Relaxed structures from a DFT study of these cases:
- tris(acetylacetonato)ruthenium adsorbed on amorphous TiO2 with 4.1 OH per nm²
- the reaction O-H* + Ru(acac)3 → O-Ru(acac)2* + Hacac (Ru(acac)3 = tris(acetylacetonato)ruthenium) on amorphous TiO2 with 4.1 OH per nm²
- the reaction Ru(acac)3 → Ru(acac)2* + acac* (Ru(acac)3 = tris(acetylacetonato)ruthenium) on amorphous TiO2 with 4.1 OH per nm²

They can include metastable forms and reference structures, such as a clean host or a free molecule. Learned potentials proposed many of the starting structures, and made any amorphous part.

A slab (C10H19O79RuTi36, net moment 1 μB), relaxed in r2SCAN+rVV10 with the first 47 atoms held:
145
Lattice="13 0 0 -6.5 11.2583 0 0 0 35" pbc="T T F"
O 7.145 3.862 6
O -3.152 5.491 6.403
O 4.19 3.112 6.476
O 3.922 0.177 6.751
Ti 8.773 4.061 6.781
O -2.293 8.465 6.923
O 9.6 2.466 7.042
Ti 5.65 3.967 7.069
Ti -2.344 6.75 7.475
Ti 3.905 1.723 7.724
O 5.365 5.664 7.66
Ti -2.189 10.043 7.885
O -0.652 6.258 7.987
Ti 9.406 1.253 8.396
O 8.118 4.448 8.43
O 4.618 8.38 8.356
O 4.009 11.092 8.418
O 5.609 2.754 8.466
O 7.615 0.843 8.588
O 2.293 1.978 8.579
O -0.467 9.516 8.633
O -3.709 9.711 8.83
Ti 5.281 6.845 9.042
O 4.681 0.531 9.054
O -3.212 6.684 9.059
O 7.301 7.459 9.077
O 1.489 4.777 9.332
O 6.505 10.214 9.357
Ti 4.756 9.804 9.48
Ti 6.247 1.338 9.596
Ti 8.244 5.801 9.605
Ti 0.101 5.889 9.558
Ti -5.105 9.102 9.731
O 9.809 2.031 9.945
O 3.756 6.204 9.909
Ti 1.299 1.832 10.098
Ti 0.307 9.35 10.187
O 2.165 9.78 10.227
O -0.526 1.768 10.281
O 6.402 5.481 10.282
O 0.693 7.411 10.531
Ti 2.87 4.807 10.566
O -1.097 5.112 10.661
O 4.293 3.589 10.766
O 5.373 8.192 10.752
O -0.17 11.157 10.923
O 1.778 0.325 10.963
O 6.779 2.568 11.079
Ti 10.987 1.424 11.196
O 8.894 5.034 11.155
O 1.807 3.081 11.343
O -1.394 8.987 11.255
O 4.39 10.725 11.276
Ti 5.808 4.257 11.442
O -4.387 8.766 11.43
Ti -2.459 4.952 11.832
Ti 2.662 10.124 11.954
O 10.706 3.056 12.141
O 1.959 5.518 12.096
O 8.772 0.723 12.153
Ti 1.499 7.297 12.31
Ti -2.823 8.582 12.33
O 4.684 5.587 12.365
Ti 5.062 7.505 12.358
O 3.12 8.131 12.364
O 0.929 9.35 12.415
O -2.448 6.765 12.52
Ti -0.75 10.412 12.634
Ti 2.143 0.081 12.73
Ti 7.457 1.833 12.682
O -2.701 10.629 12.721
O 6.78 6.985 13.01
O 11.915 1.193 13.095
Ti 1.863 3.389 13.207
O 6.338 3.901 13.32
O 6.27 0.731 13.48
O 5.439 8.987 13.455
O 2.132 1.644 13.593
O -5.597 10.338 13.62
O -2.253 4.74 13.785
Ti -1.461 3.013 13.879
O 0.523 6.883 13.881
O -1.198 9.113 13.91
Ti 5.408 10.808 13.91
O 0.253 3.693 13.951
H 0.227 5.96 13.955
Ti 7.304 8.366 14.02
O 3.482 10.519 14.012
O 8.383 2.598 14.136
O -3.807 8.179 14.055
O 3.255 4.016 14.208
Ti 4.777 4.95 14.187
Ti -2.962 6.44 14.417
O 4.354 6.681 14.673
O 8.495 5.613 15.042
H 7.071 0.381 15.059
Ti 7.478 4.152 15.053
Ti -0.421 8.301 15.349
O 1.362 8.977 15.287
O 10.801 2.435 15.399
O -1.688 6.838 15.528
O 7.851 0.372 15.644
Ti 2.682 10.073 15.619
O 5.859 4.638 15.691
O 6.687 8.155 15.71
O 5.772 11.095 15.67
Ti 9.07 1.886 15.805
H 1.801 5.41 15.832
Ti 4.976 7.576 16.146
H 6.259 10.381 16.11
O 3.912 8.973 16.464
O 8.182 3.218 16.551
O -1.007 9.196 16.747
H 10.817 0.342 16.815
O 9.844 0.376 16.832
H 1.348 3.956 16.757
C 1.569 5.019 16.825
O 0.612 7.091 17.334
H 2.467 5.176 17.431
H 5.368 5.633 17.407
C 0.449 5.804 17.413
O 4.972 6.499 17.6
H 9.357 5.011 17.798
H -0.715 4.114 17.9
C -0.666 5.193 17.963
Ru -0.489 8.358 18.42
C -1.809 5.841 18.457
C 9.949 5.053 18.718
O -1.941 7.097 18.68
H 10.182 4.027 18.999
H 9.345 5.533 19.486
O -1.499 9.713 19.474
O 0.289 7.617 20.108
H -3.732 10.494 20.628
C -1.82 9.576 20.701
H 4.08 0.33 21.023
C -2.808 10.585 21.203
C -0.249 7.734 21.263
C -1.292 8.612 21.569
H 0.397 5.846 21.999
C 0.369 6.885 22.332
H -3.024 10.461 22.261
H 1.403 7.198 22.486
H -1.644 8.623 22.591
H -0.171 6.956 23.273

A slab (C10H19O79RuTi36, net moment 1 μB), relaxed in r2SCAN+rVV10 with the first 47 atoms held:
145
Lattice="13 0 0 -6.5 11.2583 0 0 0 35" pbc="T T F"
O 7.145 3.862 6
O -3.152 5.491 6.403
O 4.19 3.112 6.476
O 3.922 0.177 6.751
Ti 8.773 4.061 6.781
O -2.293 8.465 6.923
O 9.6 2.466 7.042
Ti 5.65 3.967 7.069
Ti -2.344 6.75 7.476
Ti 3.905 1.723 7.724
O 5.365 5.664 7.66
Ti -2.189 10.043 7.885
O -0.652 6.258 7.987
Ti 9.406 1.253 8.396
O 8.118 4.448 8.43
O 4.618 8.38 8.356
O 4.009 11.092 8.418
O 5.609 2.754 8.466
O 7.615 0.843 8.588
O 2.293 1.978 8.579
O -0.467 9.516 8.633
O -3.709 9.711 8.83
Ti 5.281 6.845 9.042
O 4.681 0.531 9.054
O -3.212 6.684 9.059
O 7.301 7.459 9.077
O 1.489 4.777 9.332
O 6.505 10.214 9.358
Ti 4.756 9.804 9.48
Ti 6.247 1.338 9.596
Ti 8.244 5.801 9.605
Ti 0.102 5.889 9.558
Ti -5.104 9.102 9.731
O 9.808 2.031 9.945
O 3.756 6.204 9.909
Ti 1.299 1.832 10.098
Ti 0.307 9.35 10.187
O 2.165 9.78 10.227
O -0.526 1.768 10.281
O 6.402 5.481 10.282
O 0.693 7.411 10.531
Ti 2.87 4.807 10.566
O -1.097 5.112 10.661
O 4.293 3.589 10.766
O 5.373 8.192 10.752
O -0.17 11.157 10.923
O 1.778 0.325 10.963
O 6.779 2.566 11.084
Ti 10.987 1.427 11.198
O 8.896 5.028 11.151
O 1.806 3.081 11.34
O -1.391 8.979 11.259
O 4.395 10.727 11.277
Ti 5.809 4.253 11.439
O -4.394 8.768 11.429
Ti -2.459 4.955 11.831
Ti 2.669 10.108 11.95
O 10.702 3.064 12.15
O 1.962 5.514 12.095
O 8.783 0.709 12.154
Ti 1.488 7.292 12.315
Ti -2.826 8.586 12.321
O 4.688 5.589 12.365
Ti 5.06 7.507 12.356
O 3.119 8.124 12.372
O 0.94 9.334 12.413
O -2.479 6.763 12.519
Ti 2.153 0.092 12.728
Ti 7.453 1.799 12.675
Ti -0.744 10.374 12.668
O -2.703 10.617 12.729
O 6.784 7.005 12.986
O 11.919 1.207 13.092
Ti 1.861 3.396 13.202
O 6.322 3.895 13.325
O 5.436 9.003 13.446
O 6.281 0.704 13.498
O 2.135 1.654 13.595
O -5.598 10.357 13.608
O -2.253 4.76 13.802
Ti -1.457 3.029 13.883
O 0.49 6.845 13.864
O -1.169 9.096 13.923
Ti 5.411 10.824 13.908
O 0.256 3.716 13.952
H 0.266 5.903 13.954
O -3.816 8.194 14.039
Ti 7.301 8.392 13.99
O 3.494 10.532 14.038
O 8.363 2.575 14.136
O 3.257 4.021 14.194
Ti 4.781 4.942 14.182
Ti -3.051 6.434 14.395
O 4.399 6.683 14.683
O 8.412 5.623 14.951
H 7.087 0.363 15.076
Ti 7.449 4.118 15.05
O 1.412 8.956 15.286
O 10.8 2.432 15.388
Ti -0.338 8.3 15.406
O -1.867 6.893 15.625
Ti 2.715 10.079 15.648
O 7.865 0.359 15.663
O 5.834 4.584 15.701
O 6.713 8.2 15.694
O 5.792 11.113 15.668
Ti 9.073 1.882 15.804
H 2.236 5.88 15.856
Ti 5.027 7.593 16.139
H 6.291 10.394 16.086
O 8.192 3.221 16.544
O 3.947 8.976 16.481
H 2.282 4.307 16.692
O 9.872 0.385 16.836
H 10.846 0.355 16.802
C 2.051 5.364 16.799
O -0.983 9.167 16.752
O 0.261 6.835 17.108
C 0.647 5.601 17.226
H 5.455 5.639 17.386
H 2.728 5.803 17.539
O 5.114 6.524 17.6
Ru -1.608 7.411 17.574
C -0.13 4.566 17.728
H 0.348 3.596 17.753
O -3.464 8.047 17.86
C -1.463 4.599 18.187
O -2.226 5.619 18.219
H 11.399 2.452 18.302
H 7.345 9.309 18.265
H 9.856 3.334 18.508
C 10.925 3.339 18.718
H 7.002 7.648 18.709
C -3.977 8.246 19.008
C 7.556 8.541 19.01
O -1.06 7.867 19.398
H 11.048 3.315 19.805
H 7.204 8.866 19.986
C -3.264 8.237 20.219
C -1.888 8.091 20.357
H -3.826 8.446 21.118
C -1.236 8.237 21.698
H -0.538 9.076 21.668
H -0.651 7.342 21.918
H -1.963 8.402 22.489

A slab (C15H27O81RuTi36, net moment 1 μB), relaxed in r2SCAN+rVV10 with the first 47 atoms held:
160
Lattice="13 0 0 -6.5 11.2583 0 0 0 35" pbc="T T F"
O 7.145 3.862 6
O -3.152 5.491 6.403
O 4.19 3.112 6.476
O 3.922 0.177 6.751
Ti 8.773 4.061 6.781
O -2.293 8.465 6.923
O 9.6 2.466 7.042
Ti 5.65 3.967 7.07
Ti -2.344 6.75 7.476
Ti 3.905 1.723 7.724
O 5.365 5.664 7.66
Ti -2.189 10.043 7.885
O -0.652 6.258 7.987
Ti 9.406 1.253 8.396
O 8.118 4.448 8.43
O 4.618 8.38 8.356
O 4.009 11.092 8.418
O 5.609 2.754 8.466
O 7.615 0.843 8.588
O 2.293 1.978 8.579
O -0.467 9.516 8.633
O -3.709 9.711 8.83
Ti 5.281 6.845 9.042
O 4.681 0.531 9.054
O -3.212 6.684 9.059
O 7.301 7.459 9.077
O 1.489 4.777 9.332
O 6.505 10.214 9.358
Ti 4.756 9.804 9.48
Ti 6.247 1.338 9.596
Ti 8.244 5.801 9.605
Ti 0.102 5.889 9.558
Ti -5.104 9.102 9.731
O 9.808 2.031 9.946
O 3.756 6.204 9.909
Ti 1.299 1.832 10.098
Ti 0.307 9.35 10.187
O 2.165 9.78 10.227
O -0.526 1.768 10.281
O 6.402 5.481 10.282
O 0.693 7.411 10.531
Ti 2.87 4.807 10.566
O -1.097 5.112 10.661
O 4.293 3.589 10.766
O 5.373 8.192 10.752
O -0.17 11.157 10.923
O 1.778 0.325 10.963
O 6.78 2.563 11.07
Ti 10.991 1.424 11.206
O 8.891 5.037 11.154
O -1.404 8.989 11.233
O 4.38 10.718 11.297
O 1.81 3.076 11.354
Ti 5.812 4.255 11.439
O -4.391 8.778 11.435
Ti -2.458 4.951 11.829
Ti 2.649 10.127 11.971
O 10.679 3.062 12.142
O 1.968 5.529 12.094
O 8.755 0.72 12.157
Ti 1.513 7.297 12.291
Ti -2.823 8.578 12.318
O 4.699 5.573 12.368
Ti 5.088 7.497 12.365
O 3.115 8.141 12.365
O 0.907 9.355 12.405
O -2.459 6.766 12.514
Ti -0.765 10.453 12.583
Ti 2.13 0.071 12.735
Ti 7.458 1.854 12.687
O -2.69 10.631 12.727
O 6.818 7.004 12.94
O 11.894 1.197 13.081
Ti 1.869 3.362 13.224
O 6.349 3.87 13.315
O 6.266 0.733 13.477
O 5.44 8.96 13.49
O 2.114 1.621 13.63
O -5.574 10.335 13.629
O -2.19 4.773 13.775
O 0.464 6.84 13.838
Ti -1.452 2.994 13.865
H 0.202 5.907 13.918
O -1.209 9.083 13.867
Ti 5.248 10.791 13.932
O 0.263 3.687 13.956
Ti 7.329 8.38 13.983
O 8.388 2.584 14.137
O -3.772 8.164 14.057
O 3.457 10.552 14.112
O 3.264 3.993 14.216
Ti 4.791 4.916 14.185
Ti -2.937 6.434 14.424
O 4.38 6.647 14.65
H 7.135 0.386 14.947
O 8.553 5.581 15.018
Ti 7.507 4.126 15.07
Ti -0.396 8.227 15.175
O 1.369 8.858 15.192
O 10.78 2.478 15.379
O 7.824 0.345 15.637
O -1.633 6.873 15.568
O 5.802 11.179 15.641
H 0.215 0.222 15.723
O 5.885 4.635 15.688
O 6.802 7.995 15.653
Ti 9.083 1.839 15.814
Ti 2.577 9.973 15.909
Ti 5.078 7.537 16.091
O 4.044 8.963 16.34
O 8.177 3.183 16.55
H -0.471 10.219 16.624
H 10.898 0.363 16.715
O -0.841 9.322 16.685
O 9.925 0.406 16.802
H 1.651 7.241 16.93
H 7.076 9.879 17.405
H 5.357 5.64 17.469
H -2.322 5.012 17.585
O 5.015 6.537 17.61
O 1.795 9.699 17.716
H 4.862 2.48 17.797
C 1.493 7.338 18.004
O -3.368 9.698 18.137
H 0.665 6.714 18.338
C -4.297 8.84 18.33
O 5.334 0.02 18.437
C 1.288 8.769 18.406
C 7.318 9.411 18.36
H 9.176 4.851 18.511
C -2.834 5.301 18.508
H 8 6.852 18.496
H 2.414 6.988 18.482
C -4.107 7.463 18.492
C -2.882 6.795 18.572
H 6.569 8.65 18.578
O -1.736 7.361 18.681
Ru -1.464 9.336 18.678
C 5.19 2.318 18.825
H 6.275 2.456 18.839
H -5.72 10.189 19.126
C 4.894 0.91 19.235
H -2.244 4.91 19.339
H 4.722 3.047 19.482
C 0.561 9.029 19.602
O 7.754 0.034 19.98
H 0.369 8.134 20.189
C 4.222 0.634 20.437
C 0.865 10.233 20.424
O -2.128 9.504 20.532
H 3.887 1.488 21.008
C -2.496 10.64 21.012
C 0.699 10.027 21.917
H -0.144 9.374 22.144
H 1.603 9.54 22.296
H -4.027 9.859 22.266
C -3.175 10.537 22.345
H 0.591 10.991 22.41
H 2.989 0.246 22.709
H -2.487 10.1 23.072

A slab (C15H27O81RuTi36, net moment 1 μB), relaxed in r2SCAN+rVV10 with the first 47 atoms held:
160
Lattice="13 0 0 -6.5 11.2583 0 0 0 35" pbc="T T F"
O 7.145 3.862 6
O -3.152 5.491 6.403
O 4.19 3.112 6.476
O 3.922 0.177 6.751
Ti 8.773 4.061 6.781
O -2.293 8.465 6.923
O 9.6 2.466 7.042
Ti 5.65 3.967 7.07
Ti -2.344 6.75 7.476
Ti 3.905 1.723 7.724
O 5.365 5.664 7.66
Ti -2.189 10.043 7.885
O -0.652 6.258 7.987
Ti 9.406 1.253 8.396
O 8.118 4.448 8.43
O 4.618 8.38 8.356
O 4.009 11.092 8.418
O 5.609 2.754 8.466
O 7.615 0.843 8.588
O 2.293 1.978 8.579
O -0.467 9.516 8.633
O -3.709 9.711 8.83
Ti 5.281 6.845 9.042
O 4.681 0.531 9.054
O -3.212 6.684 9.059
O 7.301 7.459 9.077
O 1.489 4.777 9.332
O 6.505 10.214 9.358
Ti 4.756 9.804 9.48
Ti 6.247 1.338 9.596
Ti 8.244 5.801 9.605
Ti 0.102 5.889 9.558
Ti -5.104 9.102 9.731
O 9.808 2.031 9.946
O 3.756 6.204 9.909
Ti 1.299 1.832 10.098
Ti 0.307 9.35 10.187
O 2.165 9.78 10.227
O -0.526 1.768 10.281
O 6.402 5.481 10.282
O 0.693 7.411 10.531
Ti 2.87 4.807 10.566
O -1.097 5.112 10.661
O 4.293 3.589 10.766
O 5.373 8.192 10.752
O -0.17 11.157 10.923
O 1.778 0.325 10.963
O 6.774 2.56 11.089
O 8.887 5.015 11.146
Ti 10.991 1.424 11.202
O -1.423 8.997 11.214
O 1.806 3.083 11.346
O 4.372 10.723 11.279
Ti 5.81 4.257 11.441
O -4.402 8.802 11.44
Ti -2.466 4.948 11.826
Ti 2.657 10.12 11.95
O 10.7 3.057 12.139
O 1.984 5.527 12.097
O 8.761 0.706 12.17
Ti 1.512 7.3 12.276
Ti -2.821 8.583 12.318
O 4.708 5.605 12.373
Ti 5.078 7.532 12.374
O 3.122 8.154 12.375
O 0.908 9.328 12.361
O -2.508 6.763 12.494
Ti -0.751 10.391 12.623
Ti 2.141 0.076 12.734
Ti 7.443 1.813 12.694
O -2.692 10.621 12.767
O 6.792 7.047 13.004
O 11.901 1.194 13.101
Ti 1.879 3.382 13.213
O 6.33 3.894 13.321
O 6.259 0.698 13.496
O 5.416 9.033 13.48
O 2.156 1.644 13.6
O -5.582 10.367 13.656
O -2.237 4.758 13.778
O 0.425 6.823 13.766
O -1.186 8.994 13.83
Ti -1.447 3.013 13.866
O 0.27 3.71 13.943
H 0.262 5.876 13.923
Ti 7.314 8.433 14.022
Ti 5.305 10.833 14
O 8.369 2.583 14.134
O -3.809 8.203 14.062
O 3.258 4.035 14.227
Ti 4.791 4.95 14.187
O 3.463 10.607 14.185
Ti -2.991 6.447 14.398
O 4.389 6.685 14.683
Ti 7.491 4.138 15.049
O 8.469 5.625 15.004
O 1.344 9.02 14.988
H 7.047 0.41 15.085
Ti -0.308 8.143 15.226
O 10.808 2.442 15.374
O -1.75 6.898 15.537
O 7.815 0.402 15.684
O 5.867 4.613 15.695
O 6.714 8.224 15.724
O 5.799 11.141 15.738
Ti 9.091 1.871 15.816
Ti 2.524 10.051 15.794
H -1.764 10.063 16.033
Ti 5.009 7.616 16.127
H 6.316 10.426 16.139
H 2.254 5.005 16.36
O 3.892 8.968 16.448
O -1.041 9.539 16.395
O 8.222 3.235 16.545
O 0.676 7.107 16.601
H 10.843 0.37 16.758
O 9.873 0.433 16.873
C 1.8 5.186 17.339
H 5.455 5.669 17.34
H 0.874 4.606 17.364
H 4.85 2.843 17.548
C 1.475 6.644 17.457
O 5.073 6.531 17.584
H -1.688 5.516 17.713
O 1.442 9.587 17.745
H -4.957 10.731 17.828
O 6.005 0.599 17.986
H 6.476 3.268 18.037
H 2.48 4.846 18.116
Ru -0.637 9.889 18.327
C 5.531 2.858 18.401
H 7.381 9.18 18.418
C 2.076 7.41 18.476
O -2.562 10.291 18.55
H -4.169 7.394 18.595
O -0.904 7.931 18.638
C -3.284 8.017 18.611
C 2.069 8.788 18.578
C -3.483 9.393 18.583
C -4.875 9.955 18.591
C -1.995 5.866 18.703
C -2.045 7.363 18.661
C 5.758 1.463 18.888
H -2.96 5.425 18.943
H 3.542 10.181 19.142
H 5.135 3.504 19.183
H 2.7 6.872 19.175
H -1.242 5.542 19.422
C 2.868 9.474 19.633
H -5.07 10.433 19.554
H 3.433 8.778 20.25
C 5.744 1.202 20.271
O -0.29 10.127 20.261
H 2.192 10.061 20.259
H 5.577 2.047 20.924
C -0.491 11.239 20.877
C -0.399 11.133 22.37
H 0.577 10.73 22.647
H -1.148 10.424 22.727
H 5.956 0.835 22.859

A slab (H6O75Ti36), relaxed in r2SCAN+rVV10 with the first 47 atoms held:
117
Lattice="13 0 0 -6.5 11.2583 0 0 0 35" pbc="T T F"
O 7.145 3.862 6
O -3.152 5.491 6.403
O 4.19 3.112 6.476
O 3.922 0.177 6.751
Ti 8.773 4.061 6.781
O -2.293 8.465 6.923
O 9.6 2.466 7.042
Ti 5.65 3.967 7.07
Ti -2.344 6.75 7.476
Ti 3.905 1.723 7.724
O 5.365 5.664 7.66
Ti -2.189 10.043 7.885
O -0.652 6.258 7.987
Ti 9.406 1.253 8.396
O 8.118 4.448 8.43
O 4.618 8.38 8.356
O 4.009 11.092 8.418
O 5.609 2.754 8.466
O 7.615 0.843 8.588
O 2.293 1.978 8.579
O -0.467 9.516 8.633
O -3.709 9.711 8.83
Ti 5.281 6.845 9.042
O 4.681 0.531 9.054
O -3.212 6.684 9.059
O 7.301 7.459 9.077
O 1.489 4.777 9.332
O 6.505 10.214 9.358
Ti 4.756 9.804 9.48
Ti 6.247 1.338 9.596
Ti 8.244 5.801 9.605
Ti 0.102 5.889 9.558
Ti -5.104 9.102 9.731
O 9.808 2.031 9.946
O 3.756 6.204 9.909
Ti 1.299 1.832 10.098
Ti 0.307 9.35 10.187
O 2.165 9.78 10.227
O -0.526 1.768 10.281
O 6.402 5.481 10.282
O 0.693 7.411 10.531
Ti 2.87 4.807 10.566
O -1.097 5.112 10.661
O 4.293 3.589 10.766
O 5.373 8.192 10.752
O -0.17 11.157 10.923
O 1.778 0.325 10.963
O 6.78 2.568 11.073
Ti 10.988 1.424 11.198
O 8.905 5.039 11.155
O 1.807 3.08 11.344
O -1.39 8.982 11.252
O 4.387 10.726 11.275
Ti 5.808 4.258 11.444
O -4.384 8.759 11.431
Ti -2.451 4.95 11.84
Ti 2.662 10.126 11.958
O 1.958 5.52 12.099
O 8.768 0.724 12.157
O 10.704 3.055 12.151
Ti 1.507 7.296 12.3
Ti -2.82 8.576 12.327
O 4.685 5.585 12.364
Ti 5.07 7.501 12.361
O 3.122 8.134 12.359
O 0.93 9.361 12.429
O -2.438 6.76 12.534
Ti -0.755 10.431 12.613
Ti 2.144 0.081 12.73
Ti 7.456 1.843 12.68
O -2.697 10.623 12.715
O 6.794 6.988 12.991
O 11.906 1.18 13.092
Ti 1.869 3.388 13.216
O 6.34 3.893 13.315
O 6.26 0.738 13.472
O 5.447 8.984 13.457
O 2.153 1.64 13.59
O -5.593 10.338 13.621
O -2.225 4.746 13.799
Ti -1.459 2.998 13.887
O 0.511 6.921 13.868
O -1.196 9.116 13.899
Ti 5.401 10.797 13.918
O 0.256 3.668 13.952
H 0.275 5.988 14.004
Ti 7.322 8.364 14.008
O 3.461 10.486 14.021
O 8.375 2.591 14.136
O -3.783 8.173 14.059
O 3.253 4.026 14.215
Ti 4.781 4.95 14.191
Ti -2.928 6.437 14.435
O 4.381 6.69 14.657
H 7.079 0.37 15
O 8.523 5.615 15.008
Ti 7.493 4.156 15.056
Ti -0.44 8.313 15.317
O 10.777 2.396 15.383
O 1.352 8.878 15.432
O 7.83 0.337 15.623
O -1.628 6.863 15.555
Ti 2.686 10.035 15.638
O 5.879 4.659 15.681
O 6.723 8.135 15.694
O 5.773 11.104 15.664
Ti 9.054 1.864 15.806
Ti 5.015 7.562 16.141
H 6.282 10.423 16.129
O 3.958 8.98 16.433
O 8.176 3.205 16.54
O -0.986 9.295 16.73
O 9.806 0.333 16.831
H 10.777 0.315 16.876
H -0.511 9.994 17.186
H 5.367 5.648 17.536
O 4.994 6.537 17.615
